Relaxed structures: Fm-3m LaMg3(100) on Fm-3m CdO(100)

2 cells of LaMg3(100) on 5 of CdO(100), with [010] along [01-3]; the film is strained by −0.4% and −0.4% in the plane and +0.5% along its normal. The learned potential PET-MAD placed the film on the substrate, for up to three pairs of terminations. DFT then relaxed up to 6 Å on each side of the interface, with the rest of the substrate held and the rest of the film rigid, and the same atoms of each slab alone.

The interface (50 Cd, 8 La, 24 Mg and 50 O atoms), relaxed in r2SCAN+rVV10:
132
Lattice="3.3274 6.6548 0 -6.6548 3.3274 0 0 0 50.4" pbc="T T F"
Cd -1.663 1.662 6.985
O -3.328 3.326 6.978
O 0 3.326 6.978
Cd -4.99 4.989 6.985
Cd -1.663 4.989 6.985
Cd 1.665 4.989 6.985
O -3.328 6.654 6.978
O 0 6.654 6.978
O 3.327 6.654 6.978
Cd -1.663 8.317 6.985
O -1.668 1.662 9.322
Cd -3.33 3.325 9.309
Cd -0.003 3.325 9.309
O -4.995 4.989 9.322
O -1.668 4.989 9.322
O 1.66 4.989 9.322
Cd -3.33 6.653 9.309
Cd -0.003 6.653 9.309
Cd 3.325 6.653 9.309
O -1.668 8.317 9.322
O 0 0 11.65
Cd -1.664 1.664 11.65
O -3.327 3.327 11.65
O 0 3.327 11.65
Cd -4.991 4.991 11.65
Cd -1.664 4.991 11.65
Cd 1.664 4.991 11.65
O -3.327 6.655 11.65
O 0 6.655 11.65
Cd -1.664 8.319 11.65
Cd 0 0 14.003
O -1.664 1.664 14.003
Cd -3.327 3.327 14.003
Cd 0 3.327 14.003
O -4.991 4.991 14.003
O -1.664 4.991 14.003
O 1.664 4.991 14.003
Cd -3.327 6.655 14.003
Cd 0 6.655 14.003
O -1.664 8.319 14.003
O 0 0 16.355
Cd -1.664 1.664 16.355
O -3.327 3.327 16.355
O 0 3.327 16.355
Cd -4.991 4.991 16.355
Cd -1.664 4.991 16.355
Cd 1.664 4.991 16.355
O -3.327 6.655 16.355
O 0 6.655 16.355
Cd -1.664 8.319 16.355
Cd 0 0 18.708
O -1.664 1.664 18.708
Cd -3.327 3.327 18.708
Cd 0 3.327 18.708
O -4.991 4.991 18.708
O -1.664 4.991 18.708
O 1.664 4.991 18.708
Cd -3.327 6.655 18.708
Cd 0 6.655 18.708
O -1.664 8.319 18.708
O 0 0 21.061
Cd -1.664 1.664 21.061
O -3.327 3.327 21.061
O 0 3.327 21.061
Cd -4.991 4.991 21.061
Cd -1.664 4.991 21.061
Cd 1.664 4.991 21.061
O -3.327 6.655 21.061
O 0 6.655 21.061
Cd -1.664 8.319 21.061
Cd 0 0 23.414
O -1.664 1.664 23.414
Cd -3.327 3.327 23.414
Cd 0 3.327 23.414
O -4.991 4.991 23.414
O -1.664 4.991 23.414
O 1.664 4.991 23.414
Cd -3.327 6.655 23.414
Cd 0 6.655 23.414
O -1.664 8.319 23.414
Cd -1.67 1.65 25.728
Cd -5.006 4.998 25.728
Cd -1.664 4.992 25.667
Cd 1.678 4.985 25.728
Cd -1.658 8.334 25.728
O -3.302 3.357 25.828
O -0.03 3.354 25.828
O -3.299 6.629 25.827
O -0.027 6.627 25.828
O 0 0.001 25.85
Cd -0.001 0.001 28.137
O -1.704 1.718 28.122
Cd -3.303 3.369 28.09
Cd -0.04 3.353 28.091
O -4.939 5.03 28.124
O 1.609 4.954 28.123
Cd -3.288 6.63 28.09
Cd -0.026 6.616 28.09
O -1.624 8.266 28.125
O -1.664 4.991 28.91
Mg -1.66 1.525 30.094
Mg -5.133 4.986 30.096
Mg 1.805 5 30.094
Mg -1.673 8.462 30.097
La -1.663 4.992 31.135
La -0.005 0.007 32.494
Mg -3.33 1.674 32.536
Mg 1.659 3.334 32.535
Mg -0.953 2.823 34.055
Mg -3.843 4.286 34.052
Mg 0.508 5.714 34.053
Mg -2.381 7.174 34.05
Mg -0.004 0.009 36.01
La -3.331 1.672 36.01
La 1.66 3.336 36.01
Mg -1.668 5 36.01
Mg -0.836 2.504 37.887
Mg -4.163 4.168 37.887
Mg 0.828 5.832 37.887
Mg -2.5 7.495 37.887
La -0.006 0.01 39.7
La -1.67 5.001 39.7
Mg -3.331 1.671 39.751
Mg 1.66 3.335 39.751
Mg -0.836 2.503 41.582
Mg -4.162 4.171 41.581
Mg 0.829 5.835 41.581
Mg -2.5 7.494 41.582
Mg 0 0.007 43.25
Mg -1.663 4.998 43.25
La -3.333 1.674 43.52
La 1.658 3.338 43.52

The strained slab of Fm-3m LaMg3(100) alone (8 La and 24 Mg atoms), relaxed in r2SCAN+rVV10:
32
Lattice="3.3274 6.6548 0 -6.6548 3.3274 0 0 0 26.88" pbc="T T F"
Mg -0.84 2.51 6.925
Mg -4.17 4.171 6.925
Mg 0.822 5.835 6.925
Mg -2.503 7.501 6.925
Mg -3.336 1.677 8.839
Mg 1.655 3.341 8.839
La -0.009 0.014 8.939
La -1.673 5.005 8.939
Mg -0.841 2.509 10.708
Mg -4.169 4.172 10.708
Mg 0.823 5.836 10.708
Mg -2.505 7.5 10.708
Mg -0.009 0.014 12.514
La -3.337 1.677 12.514
La 1.654 3.341 12.514
Mg -1.673 5.005 12.514
Mg -0.841 2.509 14.391
Mg -4.169 4.173 14.391
Mg 0.822 5.836 14.391
Mg -2.505 7.5 14.391
La -0.012 0.015 16.204
La -1.676 5.006 16.204
Mg -3.336 1.676 16.255
Mg 1.655 3.34 16.255
Mg -0.842 2.508 18.086
Mg -4.168 4.176 18.085
Mg 0.823 5.84 18.085
Mg -2.505 7.499 18.086
Mg -0.005 0.011 19.754
Mg -1.669 5.003 19.754
La -3.338 1.679 20.024
La 1.653 3.342 20.024
